Relaxed structures: I-42d AgInSe2(101) on P42/mnm TiO2(110)

1 cell of AgInSe2(101) on 2 of TiO2(110), with [010] along [001]; the film is strained by −2.3% and −3.5% in the plane and +3.6% along its normal. The learned potential PET-MAD placed the film on the substrate, for up to three pairs of terminations. DFT then relaxed up to 6 Å on each side of the interface, with the rest of the substrate held and the rest of the film rigid, and the same atoms of each slab alone.

The interface (10 Ag, 10 In, 48 O, 20 Se and 24 Ti atoms), relaxed in r2SCAN+rVV10:
112
Lattice="-5.9148 0 0 -2.9574 -6.4877 0 0 0 60.48" pbc="T T F"
O -5.905 -0.003 6.775
O -2.947 -0.003 6.775
Ti -7.375 -6.484 7.837
Ti -4.418 -6.484 7.837
O -7.389 -4.462 7.903
O -4.431 -4.462 7.903
O -4.43 -2.027 7.909
O -1.473 -2.027 7.909
Ti -5.911 -3.243 8.231
Ti -2.954 -3.243 8.231
O -5.915 -6.485 9.314
O -2.957 -6.485 9.314
O -5.915 -3.245 10.028
O -2.957 -3.245 10.028
Ti -5.903 -0.001 11.166
Ti -2.946 -0.001 11.166
O -7.394 -5.19 11.275
O -4.436 -5.19 11.275
O -4.437 -1.301 11.274
O -1.48 -1.301 11.274
Ti -4.437 -3.245 11.386
Ti -1.479 -3.245 11.386
O -5.915 -3.244 12.562
O -2.957 -3.244 12.562
O -2.957 0 13.266
O 0 0 13.266
O -7.394 -4.514 14.536
O -4.436 -4.514 14.536
Ti -5.915 -3.244 14.536
Ti -2.957 -3.244 14.536
O -4.436 -1.974 14.536
O -1.479 -1.974 14.536
Ti -4.436 0 14.536
Ti -1.479 0 14.536
O -2.957 0 15.806
O 0 0 15.806
O -5.915 -3.244 16.51
O -2.957 -3.244 16.51
O -7.394 -5.218 17.78
O -4.436 -5.218 17.78
Ti -4.436 -3.244 17.78
Ti -1.479 -3.244 17.78
O -4.436 -1.27 17.78
O -1.479 -1.27 17.78
Ti -2.957 0 17.78
Ti 0 0 17.78
O -5.915 -3.244 19.05
O -2.957 -3.244 19.05
O -2.957 0 19.754
O 0 0 19.754
O -7.397 -4.529 21.04
O -4.432 -4.528 21.026
Ti -5.899 -3.276 21.042
O -4.435 -1.96 20.998
O -1.481 -1.965 21.009
Ti -1.482 -0.058 20.955
Ti -4.395 -0.04 20.994
Ti -2.959 -3.279 21.091
O -5.911 -6.484 22.314
O -5.923 -0.04 22.281
O -5.881 -3.203 22.956
O -2.983 -3.203 22.991
Ti -5.886 -0.011 24.08
O -7.435 -5.219 24.204
Ti -7.313 -3.204 24.202
Ti -5.89 -6.421 24.275
O -4.378 -5.242 24.376
O -4.433 -1.23 24.406
O -1.491 -1.22 24.385
Ti -4.37 -3.219 24.489
O -5.933 -3.297 25.445
O -2.862 -3.286 25.578
Se -6.523 -6.073 26.939
In -1.707 -3.746 27.413
Se -6.204 -1.656 27.885
In -4.764 -6.326 28.831
Se -3.415 -4.172 29.328
Ag -4.983 -2.151 30.119
Se -3.33 -0.246 30.887
Ag -7.915 -4.702 31.445
Se -6.259 -2.819 32.303
In -1.869 -0.837 32.919
Se -3.312 -5.365 33.648
In -4.827 -3.407 34.384
Se -3.303 -1.424 35.001
Ag -7.838 -5.97 35.787
Se -6.259 -3.986 36.467
Ag -1.917 -1.997 37.142
Se -0.344 -0.055 37.933
In -4.827 -4.561 38.549
Se -3.312 -2.602 39.278
In -4.827 -0.643 40.014
Se -6.26 -5.148 40.631
Ag -1.923 -3.206 41.417
Se -6.259 -1.222 42.097
Ag -4.874 -5.721 42.772
Se -3.301 -3.779 43.563
In -4.827 -1.797 44.179
Se -6.27 -6.325 44.908
In -7.784 -4.367 45.645
Se -6.26 -2.384 46.261
Ag -1.923 -0.442 47.047
Se -3.301 -4.946 47.727
Ag -4.874 -2.957 48.402
Se -3.29 -1.004 49.208
In -7.777 -5.516 49.801
Se -6.318 -3.481 50.508
In -1.944 -1.564 51.377
Se -3.465 -5.894 51.82
Ag -4.507 -3.442 52.319
Ag -4.631 -0.654 52.986
Se -2.811 -2.149 53.722

The strained slab of I-42d AgInSe2(101) alone (10 Ag, 10 In and 20 Se atoms), relaxed in r2SCAN+rVV10:
40
Lattice="-5.9148 0 0 -2.9574 -6.4877 0 0 0 40.32" pbc="T T F"
Se -6.393 -5.654 6.697
Se -6.146 -1.541 7.609
In -7.369 -3.733 7.959
In -4.763 -6.234 8.579
Se -3.467 -4.123 9.456
Ag -5.126 -2.049 9.932
Se -3.242 -0.319 10.691
Ag -7.737 -4.804 11.381
Se -6.229 -2.783 12.188
In -1.839 -0.801 12.805
Se -3.282 -5.329 13.534
In -4.797 -3.371 14.27
Se -3.273 -1.388 14.886
Ag -7.808 -5.934 15.672
Se -6.229 -3.95 16.352
Ag -1.887 -1.961 17.027
Se -0.314 -0.019 17.819
In -4.797 -4.525 18.435
Se -3.282 -2.565 19.164
In -4.797 -0.607 19.9
Se -6.23 -5.112 20.516
Ag -1.893 -3.17 21.302
Se -6.229 -1.186 21.982
Ag -4.844 -5.684 22.658
Se -3.271 -3.743 23.449
In -4.797 -1.761 24.065
Se -6.239 -6.289 24.794
In -7.754 -4.331 25.53
Se -6.23 -2.348 26.146
Ag -1.893 -0.406 26.933
Se -3.271 -4.909 27.612
Ag -4.844 -2.92 28.288
Se -3.26 -0.967 29.094
In -7.747 -5.48 29.687
Se -6.288 -3.445 30.394
In -1.914 -1.528 31.263
Se -3.435 -5.857 31.705
Ag -4.476 -3.406 32.204
Ag -4.601 -0.618 32.871
Se -2.781 -2.112 33.608

The interface (10 Ag, 10 In, 48 O, 20 Se and 24 Ti atoms), relaxed in r2SCAN+rVV10:
112
Lattice="-5.9148 0 0 -2.9574 -6.4877 0 0 0 60.48" pbc="T T F"
O -5.905 -0.003 6.845
O -2.947 -0.003 6.845
Ti -7.375 -6.484 7.907
Ti -4.418 -6.484 7.907
O -7.389 -4.462 7.973
O -4.431 -4.462 7.973
O -4.43 -2.027 7.979
O -1.473 -2.027 7.979
Ti -5.911 -3.243 8.301
Ti -2.954 -3.243 8.301
O -5.915 -6.485 9.384
O -2.957 -6.485 9.384
O -5.915 -3.245 10.098
O -2.957 -3.245 10.098
Ti -5.903 -0.001 11.236
Ti -2.946 -0.001 11.236
O -7.394 -5.19 11.345
O -4.436 -5.19 11.345
O -4.437 -1.301 11.344
O -1.48 -1.301 11.344
Ti -4.437 -3.245 11.456
Ti -1.479 -3.245 11.456
O -5.915 -3.244 12.632
O -2.957 -3.244 12.632
O -2.957 0 13.336
O 0 0 13.336
O -7.394 -4.514 14.606
O -4.436 -4.514 14.606
Ti -5.915 -3.244 14.606
Ti -2.957 -3.244 14.606
O -4.436 -1.974 14.606
O -1.479 -1.974 14.606
Ti -4.436 0 14.606
Ti -1.479 0 14.606
O -2.957 0 15.876
O 0 0 15.876
O -5.915 -3.244 16.58
O -2.957 -3.244 16.58
O -7.394 -5.218 17.85
O -4.436 -5.218 17.85
Ti -4.436 -3.244 17.85
Ti -1.479 -3.244 17.85
O -4.436 -1.27 17.85
O -1.479 -1.27 17.85
Ti -2.957 0 17.85
Ti 0 0 17.85
O -5.915 -3.244 19.12
O -2.957 -3.244 19.12
O -2.957 0 19.824
O 0 0 19.824
Ti -7.406 -6.433 21.023
Ti -4.422 -6.431 21.026
O -7.389 -4.532 21.097
O -4.44 -4.535 21.097
O -4.433 -1.954 21.091
O -1.481 -1.952 21.095
Ti -5.912 -3.201 21.178
Ti -2.954 -3.195 21.171
O -2.964 -0.011 22.346
O -5.909 -0.002 22.38
O -2.96 -3.251 23.052
O -5.91 -3.214 23.057
Ti -5.886 -6.483 24.14
Ti -5.884 -0.012 24.263
O -7.372 -5.258 24.442
O -4.458 -5.243 24.378
O -1.493 -1.241 24.402
Ti -7.379 -3.252 24.473
Ti -4.414 -3.243 24.48
O -4.422 -1.226 24.481
O -5.907 -3.287 25.613
O -2.939 -3.215 25.58
Se -3.441 -6.186 27.026
Ag -2.259 -1.389 27.402
Ag -5.483 -4.609 27.543
Se -4.014 -2.575 28.725
In -5.342 -0.416 29.257
Se -6.733 -4.918 29.859
In -2.356 -2.994 30.676
Se -0.915 -0.943 31.309
Ag -5.408 -5.444 32.079
Se -3.829 -3.459 32.759
Ag -5.402 -1.47 33.434
Se -6.786 -6.016 34.225
In -2.397 -4.034 34.841
Se -6.797 -2.075 35.57
In -2.397 -0.117 36.306
Se -3.83 -4.621 36.923
Ag -5.408 -2.68 37.709
Se -3.829 -0.695 38.389
Ag -2.444 -5.194 39.064
Se -6.786 -3.252 39.855
In -2.397 -1.27 40.471
Se -3.84 -5.798 41.2
In -5.354 -3.84 41.937
Se -3.83 -1.857 42.553
Ag -8.366 -6.403 43.339
Se -6.786 -4.419 44.019
Ag -2.444 -2.43 44.694
Se -0.871 -0.488 45.485
In -5.354 -4.994 46.102
Se -3.84 -3.035 46.83
In -5.354 -1.076 47.567
Se -6.787 -5.581 48.183
Ag -2.367 -3.555 48.979
Se -0.844 -1.545 49.679
Ag -5.699 -6.298 50.443
Se -4.021 -4.241 50.9
In -5.309 -2.133 51.789
In -7.906 -4.638 52.379
Se -3.736 -0.346 52.78
Se -6.961 -2.71 53.66

The strained slab of I-42d AgInSe2(101) alone (10 Ag, 10 In and 20 Se atoms), relaxed in r2SCAN+rVV10:
40
Lattice="-5.9148 0 0 -2.9574 -6.4877 0 0 0 40.32" pbc="T T F"
Se -3.327 -6.232 6.711
Ag -2.184 -1.247 7.449
Ag -5.018 -4.934 8.112
Se -3.973 -2.491 8.62
In -5.415 -0.33 9.053
Se -6.83 -4.902 9.922
In -2.372 -2.871 10.639
Se -0.845 -0.892 11.226
Ag -5.393 -5.433 12.028
Se -3.813 -3.448 12.708
Ag -5.386 -1.459 13.383
Se -6.77 -6.005 14.174
In -2.381 -4.023 14.791
Se -6.781 -2.064 15.52
In -2.381 -0.106 16.256
Se -3.814 -4.61 16.872
Ag -5.393 -2.669 17.659
Se -3.813 -0.684 18.338
Ag -2.429 -5.183 19.014
Se -6.77 -3.241 19.805
In -2.381 -1.259 20.421
Se -3.824 -5.788 21.15
In -5.339 -3.829 21.886
Se -3.814 -1.846 22.503
Ag -8.35 -6.392 23.289
Se -6.771 -4.408 23.968
Ag -2.429 -2.419 24.644
Se -0.856 -0.477 25.435
In -5.338 -4.983 26.051
Se -3.824 -3.024 26.78
In -5.339 -1.065 27.516
Se -6.772 -5.57 28.133
Ag -2.352 -3.544 28.928
Se -0.829 -1.534 29.629
Ag -5.683 -6.288 30.393
Se -4.006 -4.23 30.85
In -5.294 -2.123 31.739
In -7.89 -4.627 32.329
Se -3.72 -0.335 32.73
Se -6.946 -2.699 33.609
